Relaxed structures from a DFT study of an N dangling bond (backed by two Si) near the interface of Si3N4 on Si(001)

They can include metastable forms and reference structures, such as a clean host or a free molecule. Learned potentials proposed many of the starting structures, and made any amorphous part.

A reaction's end (H20N72Si163), relaxed in HSE06:
255
Lattice="11.5491 0 0 0 11.5491 0 0.5542 0.4135 28.1478" pbc="T T T"
N 6.865 3.53 0.035
Si 6.555 8.939 0.036
N 11.408 5.012 0.112
N 6.546 10.625 0.13
H 0.083 5.988 0.257
N 4.041 3.942 0.471
N 4.146 0.214 0.583
Si 9.701 0.453 0.799
Si 9.921 4.55 0.983
Si 9.713 8.47 0.964
Si 2.486 3.463 1.149
Si 5.643 3.798 1.215
Si 2.539 11.518 1.244
Si 2.819 7.722 1.35
Si 5.636 11.403 1.415
Si 5.211 7.828 1.558
Si 9.96 2.362 2.217
Si 2.126 5.658 2.35
Si 9.772 6.388 2.373
Si 5.887 5.803 2.514
Si 9.629 10.203 2.483
Si 5.987 1.911 2.575
Si 2.164 9.637 2.587
Si 2.266 1.806 2.709
Si 5.713 9.673 2.937
Si 8.032 2.156 3.724
Si 0.184 6.052 3.702
Si 0.196 2.146 3.788
Si 7.876 6.048 3.773
Si 0.097 9.88 3.769
Si 3.967 5.769 3.889
Si 7.825 9.846 3.955
Si 4.145 1.928 4.058
Si 3.839 9.735 4.229
Si 0.179 4.106 5.11
Si 7.929 4.075 5.115
Si 0.167 7.923 5.142
Si 0.163 0.221 5.194
Si 7.894 0.267 5.226
Si 7.854 7.884 5.242
Si 4.046 3.925 5.303
Si 3.949 7.696 5.318
Si 4.005 0.122 5.499
Si 9.826 4.055 6.517
Si 9.809 0.177 6.601
Si 2.06 4.028 6.561
Si 6.021 4.029 6.559
Si 2.021 7.845 6.612
Si 5.931 7.837 6.598
Si 9.81 7.856 6.553
Si 2.01 0.201 6.688
Si 6.015 0.184 6.686
Si 9.812 2.148 7.916
Si 9.813 5.946 7.935
Si 5.979 2.146 7.979
Si 2.037 2.152 7.985
Si 2.052 5.929 7.956
Si 5.969 5.929 7.956
Si 2.067 9.765 7.973
Si 5.973 9.753 7.973
Si 9.806 9.765 7.951
Si 7.91 2.148 9.316
Si 11.686 2.149 9.348
Si 4.009 2.152 9.289
Si 7.888 5.946 9.31
Si 11.711 5.93 9.335
Si 4.008 5.955 9.278
Si 7.886 9.736 9.339
Si 4.02 9.771 9.302
Si 11.717 9.743 9.351
Si 4.019 0.183 10.589
Si 7.893 0.181 10.6
Si 11.717 0.173 10.624
Si 4 4.069 10.671
Si 7.883 4.065 10.712
Si 11.717 4.06 10.74
Si 4.016 7.842 10.692
Si 7.874 7.815 10.737
Si 11.728 7.815 10.744
Si 5.951 0.22 11.917
Si 2.107 0.202 11.951
Si 5.915 4.084 12.034
Si 9.8 11.67 11.965
Si 2.116 4.077 12.088
Si 9.8 4.071 12.088
Si 2.123 7.826 12.115
Si 5.918 7.823 12.094
Si 9.798 7.781 12.106
Si 2.152 2.102 13.345
Si 5.883 2.126 13.303
Si 9.811 2.059 13.263
Si 2.079 9.852 13.321
Si 5.979 9.864 13.268
Si 9.798 9.757 13.351
Si 2.147 5.925 13.593
Si 5.884 5.908 13.553
Si 9.806 5.916 13.592
Si 7.854 2.023 14.517
Si 11.736 2.025 14.586
Si 4.052 10.015 14.564
Si 7.862 9.732 14.671
Si 11.716 9.774 14.703
Si 4.03 2.191 14.784
Si 7.813 5.84 14.915
Si 11.771 5.918 14.978
Si 4.031 5.919 15.108
Si 7.845 11.721 15.903
Si 4.128 8.215 15.968
Si 11.66 11.723 16.004
Si 4.025 0.275 16.115
Si 7.87 3.736 16.074
Si 11.727 3.787 16.097
Si 7.776 7.862 16.14
Si 11.857 7.973 16.23
Si 4.003 3.805 16.564
H 9.627 9.778 17.12
Si 9.691 0.67 17.238
Si 9.802 3.146 17.277
Si 9.761 8.284 17.281
Si 2.368 8.68 17.391
Si 6.037 11.705 17.384
Si 2.009 11.786 17.388
Si 5.913 8.531 17.461
Si 6.175 3.216 17.644
Si 1.825 3.308 17.73
N 6.099 10.134 18.164
N 2.128 10.247 18.248
N 1.663 1.642 18.465
N 6.28 1.554 18.455
N 2.776 7.433 18.543
N 5.653 7.385 18.74
H 6.383 6.684 18.816
N 9.81 3.981 18.869
N 6.653 4.337 18.939
N 1.346 4.511 18.948
H 11.597 7.186 18.881
H 6.854 10.094 18.859
Si 9.955 11.101 19.313
N 4.024 5.102 19.433
Si 4.181 6.835 19.41
N 11.162 9.85 19.401
Si 1.365 7.335 19.534
Si 9.856 8.666 19.587
Si 8.23 4.07 19.669
Si 11.338 4.23 19.759
Si 1.263 10.142 19.777
Si 0.808 1.354 20.016
N 8.779 10.014 20.04
N 10.698 0.849 20.102
H 10.085 1.649 20.201
Si 6.412 1.705 20.214
Si 5.376 4.305 20.186
Si 2.479 4.898 20.263
N 1.651 8.731 20.544
N 7.815 2.64 20.614
N 0.497 2.897 20.648
N 5.101 2.712 20.702
N 1.745 6.333 20.814
N 1.601 11.529 20.797
H 4.011 10.24 20.89
N 9.332 7.75 20.981
H 6.172 8.74 20.983
N 8.406 5.052 21.083
N 4.157 7.167 21.185
N 10.958 5.041 21.27
N 6.002 0.584 21.515
Si 2.582 7.718 21.531
H 9.125 0.351 21.587
H 6.528 5.789 21.603
Si 8.387 9.227 21.567
N 5.788 5.104 21.661
Si 9.613 6.144 21.686
N 6.658 9.263 21.708
H 8.407 0.368 21.767
N 3.096 4.376 21.81
N 4.007 10.412 21.895
Si 11.244 3.456 22.037
Si 8.31 3.594 21.993
Si 4.889 1.805 22.164
Si 4.29 5.7 22.209
Si 2.66 11.48 22.227
Si 5.72 10.591 22.297
N 3.175 1.581 22.359
N 9.777 2.755 22.385
H 11.605 8.737 22.47
Si 2.506 3.111 22.832
H 11.026 11.553 22.82
N 11.315 7.96 23.049
N 2.414 8.083 23.115
N 0.825 3.042 23.211
N 8.985 9.551 23.213
N 9.287 6.426 23.416
N 8.006 3.824 23.703
N 5.434 2.032 23.828
Si 9.822 8.093 23.818
N 2.089 10.849 23.798
N 10.884 11.539 23.826
Si 9.106 2.431 23.922
N 4.224 5.941 23.915
Si 1.112 7.431 23.938
N 8.218 0.973 23.951
N 6.067 10.825 24.01
N 1.371 5.792 24.102
H 4.428 7.934 24.243
Si 9.223 11.089 24.195
Si 2.665 9.26 24.31
N 3.076 3.524 24.377
Si 6.579 0.888 24.475
H 0.611 5.277 24.534
Si 8.398 5.336 24.48
N 4.298 8.836 24.689
Si 11.999 2.758 24.84
Si 2.835 5.199 24.751
Si 0.798 11.552 24.777
N 7.042 6.293 24.896
Si 5.493 5.636 25.022
N 10.294 2.54 25.069
Si 4.457 2.789 25.078
N 1.403 8.447 25.32
Si 5.559 9.772 25.291
N 1.294 1.492 25.54
N 10.097 8.406 25.545
N 5.228 4.136 25.793
N 11.96 4.095 25.906
N 8.8 10.827 25.866
N 9.122 4.898 26.015
N 11.892 10.723 26.148
N 6.558 1.001 26.213
N 3.919 1.723 26.323
Si 10.319 3.74 26.253
N 6.98 8.833 26.288
Si 11.658 9.048 26.252
Si 6.767 7.069 26.449
Si 8.818 9.217 26.357
N 2.818 5.336 26.493
N 4.747 10.568 26.53
N 5.191 6.513 26.567
Si 2.303 1.716 26.949
Si 5.025 0.622 27.014
H 4.027 10.024 26.983
Si 7.991 11.929 27.041
Si 4.441 5.058 27.074
Si 1.425 4.573 27.169
H 10.26 3.253 27.633
Si 8.583 5.083 27.682
N 7.782 6.58 27.7
Si 11.989 11.078 27.826
N 9.023 1.321 27.907
N 2.066 3.182 27.946
N 11.593 9.255 28.019
N 2.026 11.886 28.006
H 7.758 2.977 28.127
H 8.377 7.311 28.076
H 2.992 8.32 28.069
N 8.837 8.989 28.064
